Relaxed structures: Immm CsS(101) on Fd-3m Si(100)

3 cells of CsS(101) on 8 of Si(100), with [010] along [011]; the film is strained by +4.8% and −0.2% in the plane and −2.0% along its normal. The learned potential PET-MAD placed the film on the substrate, for up to three pairs of terminations. DFT then relaxed up to 6 Å on each side of the interface, with the rest of the substrate held and the rest of the film rigid, and the same atoms of each slab alone.

The interface (30 Cs, 16 H, 30 S and 136 Si atoms), relaxed in r2SCAN+rVV10:
212
Lattice="-7.6806 0 0 -3.8403 -15.3612 0 0 0 57.6" pbc="T T F"
H -9.598 -13.702 7.01
H -5.758 -13.702 7.01
H -9.598 -9.861 7.01
H -5.758 -9.861 7.01
H -5.758 -6.021 7.01
H -1.918 -6.021 7.01
H -5.758 -2.181 7.01
H -1.918 -2.181 7.01
H -9.606 -11.671 8.16
H -5.766 -11.671 8.16
H -9.606 -7.83 8.16
H -5.766 -7.83 8.16
H -5.766 -3.99 8.16
H -1.926 -3.99 8.16
H -5.766 -0.15 8.16
H -1.926 -0.15 8.16
Si -9.601 -13.138 8.384
Si -5.761 -13.138 8.384
Si -9.601 -9.298 8.384
Si -5.761 -9.298 8.384
Si -5.761 -5.457 8.384
Si -1.92 -5.457 8.384
Si -5.761 -1.617 8.384
Si -1.92 -1.617 8.384
Si -7.682 -13.466 9.675
Si -3.842 -13.466 9.675
Si -7.682 -9.625 9.675
Si -3.842 -9.625 9.675
Si -7.682 -5.785 9.675
Si -3.842 -5.785 9.675
Si -7.682 -1.945 9.675
Si -3.842 -1.945 9.675
Si -7.68 -11.543 11.032
Si -3.84 -11.543 11.032
Si -7.68 -7.703 11.032
Si -3.84 -7.703 11.032
Si -7.68 -3.863 11.032
Si -3.84 -3.863 11.032
Si -7.68 -0.022 11.032
Si -3.84 -0.022 11.032
Si -9.601 -15.359 12.388
Si -5.761 -15.359 12.388
Si -9.601 -11.519 12.388
Si -5.761 -11.519 12.388
Si -5.761 -7.679 12.388
Si -1.921 -7.679 12.388
Si -5.761 -3.838 12.388
Si -1.921 -3.838 12.388
Si -9.601 -13.441 13.742
Si -5.76 -13.441 13.742
Si -9.601 -9.601 13.742
Si -5.76 -9.601 13.742
Si -5.76 -5.76 13.742
Si -1.92 -5.76 13.742
Si -5.76 -1.92 13.742
Si -1.92 -1.92 13.742
Si -7.681 -13.441 15.1
Si -3.84 -13.441 15.1
Si -7.681 -9.601 15.1
Si -3.84 -9.601 15.1
Si -7.681 -5.76 15.1
Si -3.84 -5.76 15.1
Si -7.681 -1.92 15.1
Si -3.84 -1.92 15.1
Si -7.681 -11.521 16.458
Si -3.84 -11.521 16.458
Si -7.681 -7.681 16.458
Si -3.84 -7.681 16.458
Si -7.681 -3.84 16.458
Si -3.84 -3.84 16.458
Si -3.84 0 16.458
Si 0 0 16.458
Si -9.601 -11.521 17.816
Si -5.76 -11.521 17.816
Si -5.76 -7.681 17.816
Si -1.92 -7.681 17.816
Si -5.76 -3.84 17.816
Si -1.92 -3.84 17.816
Si -5.76 0 17.816
Si -1.92 0 17.816
Si -9.601 -13.441 19.173
Si -5.76 -13.441 19.173
Si -9.601 -9.601 19.173
Si -5.76 -9.601 19.173
Si -5.76 -5.76 19.173
Si -1.92 -5.76 19.173
Si -5.76 -1.92 19.173
Si -1.92 -1.92 19.173
Si -7.681 -13.441 20.531
Si -3.84 -13.441 20.531
Si -7.681 -9.601 20.531
Si -3.84 -9.601 20.531
Si -7.681 -5.76 20.531
Si -3.84 -5.76 20.531
Si -7.681 -1.92 20.531
Si -3.84 -1.92 20.531
Si -7.681 -11.521 21.889
Si -3.84 -11.521 21.889
Si -7.681 -7.681 21.889
Si -3.84 -7.681 21.889
Si -7.681 -3.84 21.889
Si -3.84 -3.84 21.889
Si -3.84 0 21.889
Si 0 0 21.889
Si -9.601 -11.521 23.247
Si -5.76 -11.521 23.247
Si -5.76 -7.681 23.247
Si -1.92 -7.681 23.247
Si -5.76 -3.84 23.247
Si -1.92 -3.84 23.247
Si -5.76 0 23.247
Si -1.92 0 23.247
Si -9.601 -13.441 24.604
Si -5.76 -13.441 24.604
Si -9.601 -9.601 24.604
Si -5.76 -9.601 24.604
Si -5.76 -5.76 24.604
Si -1.92 -5.76 24.604
Si -5.76 -1.92 24.604
Si -1.92 -1.92 24.604
Si -3.84 -13.368 25.896
Si -3.84 -1.905 25.864
Si -7.68 -13.391 26.008
Si -3.84 -9.636 26.038
Si -7.681 -5.892 25.953
Si -3.84 -5.754 25.962
Si -7.681 -1.927 25.97
Si -7.681 -9.577 26.057
Si -3.841 -15.258 27.212
Si -7.681 -3.96 27.209
Si -3.84 -3.756 27.221
Si -3.84 -0.055 27.227
Si -3.84 -11.611 27.435
Si -3.841 -7.647 27.355
Si -7.681 -11.489 27.463
Si -7.682 -7.677 27.549
Si -9.591 -15.276 28.565
Si -5.77 -15.278 28.565
Si -5.754 -3.895 28.558
Si -1.927 -3.893 28.558
Si -9.611 -11.579 28.876
Si -5.75 -11.579 28.876
Si -5.648 -7.624 28.881
Si -2.035 -7.624 28.882
Si -6.577 -1.906 29.421
Si -1.111 -1.906 29.435
Si -8.914 -13.605 30.065
Si -6.45 -13.606 30.064
Si -5.063 -9.641 30.091
Si -2.621 -9.642 30.092
Si -5.064 -5.535 30.077
Si -2.617 -5.534 30.078
Cs -3.847 -2.023 31.524
Cs -7.683 -7.404 31.689
S -9.477 -14.428 31.944
S -5.892 -14.433 31.944
S -5.775 -4.795 31.942
S -1.908 -4.792 31.942
S -9.783 -9.743 32.13
S -5.583 -9.739 32.128
Cs -7.681 -1.658 33.048
Cs -3.849 -12.375 33.133
Cs -7.682 -11.858 33.264
Cs -3.84 -7.082 33.3
Cs -7.653 -15.161 35.114
Cs -7.654 -4.975 35.069
Cs -3.778 -9.991 35.747
S -8.73 -12.135 36.518
S -6.602 -12.028 36.513
S -4.89 -7.015 36.518
S -2.762 -6.907 36.513
S -1.05 -1.894 36.518
S -6.602 -1.787 36.513
Cs -3.846 -14.085 37.625
Cs -7.686 -8.965 37.625
Cs -3.846 -3.844 37.625
Cs -7.648 -12.642 39.759
Cs -3.808 -7.521 39.759
Cs -7.648 -2.401 39.759
S -4.89 -14.694 40.874
S -10.443 -14.587 40.869
S -8.73 -9.574 40.874
S -6.602 -9.466 40.869
S -4.89 -4.453 40.874
S -2.762 -4.346 40.869
Cs -3.846 -11.524 41.981
Cs -7.686 -6.403 41.981
Cs -3.846 -1.283 41.981
Cs -3.808 -15.2 44.115
Cs -7.648 -10.08 44.115
Cs -3.808 -4.96 44.115
S -4.89 -12.133 45.23
S -10.443 -12.025 45.225
S -8.73 -7.012 45.23
S -6.602 -6.905 45.225
S -4.89 -1.892 45.23
S -2.762 -1.784 45.225
Cs -7.678 -14.051 46.304
Cs -3.838 -8.93 46.304
Cs -7.678 -3.81 46.304
Cs -3.821 -12.509 48.506
Cs -7.662 -7.388 48.506
Cs -3.821 -2.268 48.506
S -8.732 -14.502 49.55
S -4.892 -9.382 49.55
S -8.732 -4.262 49.55
S -6.61 -14.495 49.557
S -2.769 -9.375 49.557
S -6.61 -4.255 49.557
Cs -7.664 -11.457 50.587
Cs -3.823 -6.336 50.587
Cs -7.664 -1.216 50.587

The strained slab of Immm CsS(101) alone (30 Cs and 30 S atoms), relaxed in r2SCAN+rVV10:
60
Lattice="-7.6806 0 0 -3.8403 -15.3612 0 0 0 33.6" pbc="T T F"
Cs -3.811 -12.837 7.183
Cs -7.653 -7.719 7.169
Cs -3.81 -2.592 7.172
S -8.713 -14.882 8.127
S -6.591 -14.872 8.113
S -4.873 -9.762 8.122
S -2.752 -9.752 8.108
S -8.713 -4.644 8.117
S -6.592 -4.635 8.102
Cs -7.656 -11.736 9.192
Cs -3.816 -6.618 9.191
Cs -7.655 -1.501 9.191
Cs -7.633 -15.326 11.392
Cs -3.793 -10.205 11.388
Cs -7.633 -5.084 11.384
S -8.719 -12.23 12.457
S -6.59 -12.123 12.451
S -4.878 -7.11 12.457
S -2.75 -7.003 12.451
S -1.038 -1.99 12.457
S -6.59 -1.883 12.451
Cs -3.834 -14.181 13.563
Cs -7.675 -9.06 13.563
Cs -3.834 -3.94 13.563
Cs -7.637 -12.737 15.697
Cs -3.796 -7.617 15.697
Cs -7.637 -2.496 15.697
S -4.878 -14.79 16.813
S -10.431 -14.682 16.807
S -8.719 -9.669 16.813
S -6.591 -9.562 16.807
S -4.878 -4.549 16.813
S -2.75 -4.441 16.807
Cs -3.834 -11.619 17.919
Cs -7.675 -6.499 17.919
Cs -3.834 -1.378 17.919
Cs -11.477 -15.296 20.053
Cs -7.637 -10.175 20.053
Cs -3.796 -5.055 20.053
S -4.878 -12.228 21.169
S -10.431 -12.121 21.163
S -8.719 -7.108 21.169
S -6.591 -7 21.163
S -4.878 -1.987 21.169
S -2.75 -1.88 21.163
Cs -7.666 -14.146 22.242
Cs -3.826 -9.026 22.242
Cs -7.666 -3.905 22.242
Cs -3.81 -12.604 24.444
Cs -7.65 -7.484 24.444
Cs -3.81 -2.364 24.444
S -8.72 -14.598 25.488
S -6.598 -14.591 25.495
S -4.88 -9.477 25.488
S -2.758 -9.47 25.495
S -8.72 -4.357 25.488
S -6.598 -4.35 25.495
Cs -7.652 -11.552 26.525
Cs -3.812 -6.432 26.525
Cs -7.652 -1.312 26.525
